Relaxed point defects in HgCd2S3 (Cc)

Each is one defect in a periodic cell, named by the atoms that it adds and removes. Nearby atoms may have rearranged, and its site needn't be the most stable one. Unless it was free, the lattice is the bulk crystal's, which may come from another functional.

Na in place of one Hg atom (Cd16Hg7NaS24, charge +1), relaxed in r2SCAN+rVV10:
48
Lattice="5.9931 -6.2182 -6.7756 5.9931 6.2182 -6.7756 8.3714 -6.2182 6.7745" pbc="T T T"
Hg 10.872 -0.934 -9.527
S 9.641 -3.115 -9.265
S 13.304 -1.044 -9.282
S 9.531 1.098 -9.276
Cd 16.714 -3.068 -6.754
Hg 13.227 -5.183 -6.721
Cd 9.646 -3.116 -6.671
Cd 13.206 -0.964 -6.727
Hg 9.555 1.115 -6.625
Na 6.197 -4.68 -6.395
S 15.679 -5.257 -6.001
S 12.068 -3.068 -5.979
S 8.371 -1.037 -6.02
S 12.012 1.073 -5.856
S 8.374 3.22 -5.916
S 8.616 -5.175 -5.797
Cd 15.836 -8.896 -3.559
Cd 15.571 -5.377 -3.49
Cd 11.966 -3.202 -3.455
Hg 8.074 -1.126 -3.485
Hg 11.832 -7.339 -3.416
Cd 4.806 1.026 -3.4
Cd 8.367 3.037 -3.394
Cd 8.465 -5.135 -3.323
Cd 4.686 -3.007 -3.343
Cd 11.807 0.875 -3.344
S 10.555 -1.224 -2.795
S 14.365 -3.342 -2.691
S 10.742 -9.428 -2.514
S 14.288 -7.329 -2.512
S 10.832 -5.225 -2.466
S 7.071 -3.21 -2.49
S 3.543 -0.931 -2.464
S 7.163 1.02 -2.526
Cd 10.712 -1.06 -0.32
Cd 14.461 -3.029 -0.207
S 13.299 -0.715 -0.206
Cd 14.324 -7.116 0.02
Cd 7.243 -3.124 0.03
Hg 10.917 -5.249 0.076
Cd 3.681 -0.986 0.052
S 9.673 -3.091 0.801
S 6.075 -1.07 0.844
S 9.562 -7.193 0.909
S 13.283 -4.964 0.875
S 12.997 -8.991 0.962
Hg 9.559 -7.432 3.418
S 7.939 -5.897 4.839

Na in place of one Hg atom (Cd32Hg15NaS48, charge -1), relaxed in r2SCAN+rVV10:
96
Lattice="14.3645 0 -0.0011 -2.402 12.4365 6.7753 -2.402 -12.4365 6.7753" pbc="T T T"
S 6.009 -1.066 0.823
S 13.125 -1.106 0.791
S 9.597 1.04 0.84
S 2.5 1.039 0.879
Hg 13.167 -1.035 3.272
Cd 5.982 -5.172 3.379
Cd 13.148 -5.168 3.389
Cd 2.392 -3.079 3.369
Cd 9.587 -3.11 3.378
Hg 6 -1.015 3.37
Cd 2.413 1.026 3.362
Cd 9.593 1.031 3.368
Cd 6.002 3.108 3.376
Cd 13.152 3.131 3.352
Hg 2.388 5.126 3.356
Hg 9.593 5.176 3.367
S 4.796 -7.242 4.233
S 11.993 -7.249 4.24
S 1.189 -5.153 4.204
S 8.373 -5.175 4.21
S 4.781 -3.11 4.228
S 11.961 -3.11 4.239
S 1.195 -1.025 4.237
S 8.406 -1.035 4.233
S 11.977 1.048 4.208
S 4.798 1.057 4.234
S 1.176 3.069 4.241
S 8.384 3.088 4.227
S 4.802 5.173 4.233
S 11.983 5.201 4.247
S 1.196 7.242 4.202
S 8.371 7.268 4.213
Hg 11.945 1.017 6.749
Na -2.371 -11.388 6.815
Hg 4.789 -11.388 6.789
Cd 1.211 -9.353 6.788
Cd 8.395 -9.312 6.784
Cd 11.929 -7.27 6.782
Cd 4.778 -7.225 6.762
Hg 1.182 -5.179 6.761
Hg 8.395 -5.167 6.769
Cd -2.391 -3.092 6.761
Cd 4.79 -3.094 6.761
Cd 1.172 -1.015 6.759
Cd 8.379 -1.025 6.764
Hg 4.787 1.039 6.782
Cd 1.187 3.1 6.766
Cd 8.382 3.107 6.759
Cd -2.396 5.177 6.768
Cd 4.781 5.173 6.765
Hg 1.181 7.281 6.756
Hg 8.391 7.258 6.77
Cd 4.786 9.302 6.759
Cd 11.945 9.314 6.767
Cd 1.202 11.429 6.784
Cd 8.362 11.386 6.775
S 3.605 -9.285 7.624
S 10.724 -9.262 7.644
S -0.014 -7.269 7.584
S 7.158 -7.245 7.596
S 3.596 -5.161 7.623
S 10.794 -5.157 7.618
S -0.009 -3.084 7.625
S 7.168 -3.081 7.624
S 10.757 -1.056 7.619
S 3.564 -1.044 7.607
S -0.007 1.044 7.639
S 7.19 1.042 7.611
S 3.569 3.125 7.631
S 10.764 3.127 7.601
S -0.005 5.173 7.602
S 7.168 5.164 7.606
S 3.594 7.242 7.622
S 10.786 7.231 7.635
S 7.153 9.325 7.623
S -0.018 9.354 7.614
Cd 10.76 -5.176 10.145
Cd 7.18 1.038 10.148
Cd 10.751 3.099 10.135
Cd 3.578 -5.189 10.155
Cd -0.021 -3.112 10.158
Cd 7.184 -3.098 10.162
Hg 3.584 -1.029 10.171
Hg 10.71 -0.955 10.202
Cd -0.045 1.023 10.175
Cd 3.57 3.112 10.166
Hg 7.188 5.148 10.173
Hg -0.025 5.169 10.161
S 2.37 -3.13 11.005
S 9.566 -3.125 11.003
S -1.209 -1.056 11.019
S 5.983 -1.033 11.008
S 2.356 1.052 11
S 9.532 1.092 10.969
S -1.227 3.096 11.019
S 5.945 3.084 11.017
